Relaxed surfaces of HgZn3Te4 (I-42m)

Miller indices refer to the conventional cell with roughly a = 6.2 Å, c = 12.4 Å. A slab's termination, or an adsorbate's site, needn't be the most stable one. Unless it was free, the lattice is the bulk crystal's, which may come from another functional.

A (110) slab (3 Hg, 12 Te and 9 Zn atoms), relaxed in r2SCAN+rVV10 with the first 8 atoms held:
24
Lattice="7.5644 0 0 -2.4896 7.143 0 0 0 25.3246" pbc="T T F"
Zn 0 0 11.511
Te -0.107 2.626 11.511
Hg 2.537 3.571 11.511
Te 2.56 6.38 11.511
Te -1.179 6.211 13.59
Zn 3.782 0 13.702
Zn -1.245 3.571 13.702
Te 3.849 2.64 13.814
Te -0.084 2.901 6.961
Te 2.308 6.267 6.961
Hg 7.198 0.261 7.667
Zn 2.193 3.816 7.706
Te 3.881 2.617 9.217
Zn -1.188 3.545 9.251
Zn 1.336 7.098 9.251
Te -1.146 6.188 9.466
Te 0.057 2.758 15.846
Te 2.489 6.182 15.846
Zn 2.585 3.537 15.985
Hg -2.377 7.063 16.022
Zn 3.428 0.229 17.541
Zn 5.987 3.831 17.541
Te 3.729 2.725 18.205
Te -1.218 6.239 18.435

A (102) slab (5 Hg, 20 Te and 15 Zn atoms), relaxed in r2SCAN+rVV10:
40
Lattice="6.1958 0 0 0 17.4831 0 0 0 23.2076" pbc="T T F"
Te 1.704 8.732 6.886
Te 1.384 4.487 7.032
Te 1.467 17.288 7.036
Te 1.491 13.034 7.157
Hg 2.718 2.172 7.71
Zn 2.758 6.546 7.769
Zn 2.769 10.894 7.789
Zn 2.748 15.19 7.828
Zn 0.134 4.336 9.337
Hg 0.24 8.714 9.272
Te 4.836 15.247 9.34
Zn 0.148 17.428 9.295
Te 4.717 6.447 9.444
Zn 0.118 13.045 9.393
Te 4.858 2.132 9.469
Te 4.693 10.951 9.487
Zn 3.213 2.147 11.539
Te 1.714 4.338 11.492
Te 1.545 0.068 11.559
Zn 3.222 6.505 11.604
Te 1.545 12.941 11.648
Hg 3.168 15.246 11.604
Te 1.714 8.671 11.715
Zn 3.213 10.862 11.669
Te 4.693 2.058 13.721
Te 4.858 10.877 13.739
Te 4.717 6.562 13.764
Zn 0.118 17.447 13.815
Hg 0.24 4.295 13.936
Zn 0.134 8.673 13.87
Zn 0.148 13.064 13.913
Te 4.836 15.245 13.868
Zn 2.769 2.115 15.419
Zn 2.758 6.463 15.439
Zn 2.748 15.302 15.38
Hg 2.718 10.837 15.498
Te 1.491 17.458 16.05
Te 1.384 8.522 16.176
Te 1.467 13.204 16.172
Te 1.704 4.277 16.322

A (001) slab (3 Hg, 12 Te and 9 Zn atoms), relaxed in r2SCAN+rVV10:
24
Lattice="6.1958 0 0 0 6.1958 0 0 0 32.7597" pbc="T T F"
Te 4.379 1.458 8.507
Zn 0 3.098 8.481
Te 1.816 4.737 8.507
Hg 0 0 10.177
Zn 3.098 3.098 10.179
Te 1.618 1.64 11.811
Te 4.578 4.556 11.811
Zn 3.098 0 13.274
Zn 0 3.098 13.304
Te 4.721 1.466 14.769
Te 1.474 4.73 14.769
Zn 0 0 16.38
Hg 3.098 3.098 16.38
Te 1.474 1.466 17.991
Te 4.721 4.73 17.991
Zn 3.098 0 19.485
Zn 0 3.098 19.456
Te 4.578 1.64 20.949
Te 1.618 4.556 20.949
Hg 0 0 22.582
Zn 3.098 3.098 22.581
Te 1.816 1.458 24.253
Zn 0 3.098 24.278
Te 4.379 4.737 24.253

A (103) slab (6 Hg, 24 Te and 18 Zn atoms), relaxed in r2SCAN+rVV10 with the first 18 atoms held:
48
Lattice="11.5757 0 0 3.3163 11.9396 0 0 0 24.5367" pbc="T T F"
Hg 6.601 1.382 10.556
Hg 8.259 7.351 10.556
Te 9.201 2.349 10.996
Te 10.859 8.319 10.996
Zn 10.731 0.235 11.412
Zn 12.389 6.204 11.412
Te 1.642 1.07 11.741
Te 3.3 7.039 11.741
Zn 4.943 5.057 12.268
Zn 6.601 11.027 12.268
Te 7.373 5.908 12.796
Te 9.032 11.878 12.796
Zn 9.073 3.91 13.125
Zn 10.731 9.88 13.125
Te 11.474 4.933 13.541
Te 13.133 10.903 13.541
Hg 1.627 2.763 13.981
Hg 3.285 8.733 13.981
Te 4.211 7.024 7.333
Te 2.762 1.335 7.412
Hg 3.959 11.887 8.072
Te 9.949 11.867 8.053
Te 8.351 5.802 8.184
Zn 5.805 5.45 8.464
Zn 7.479 11.374 8.549
Te 12.443 4.799 9.188
Zn 11.283 10.136 9.254
Zn 9.963 4.23 9.377
Zn 4.134 8.228 9.523
Te 13.897 10.347 9.459
Zn 2.372 2.741 9.738
Te 4.888 3.574 10.11
Te 6.491 9.556 10.097
Te 4.225 3.773 14.435
Te 5.944 9.677 14.42
Zn 5.931 1.742 14.809
Zn 7.32 7.349 15.012
Te 9.95 8.235 15.078
Zn 10.088 0.958 15.167
Zn 12.102 6.695 15.292
Te 8.283 2.739 15.362
Zn 5.922 11.778 15.931
Zn 4.519 5.798 16.111
Te 0.712 1.495 16.367
Hg 9.252 10.392 16.441
Te 2.569 7.486 16.467
Te 4.799 0.724 17.084
Te 6.684 6.368 17.228
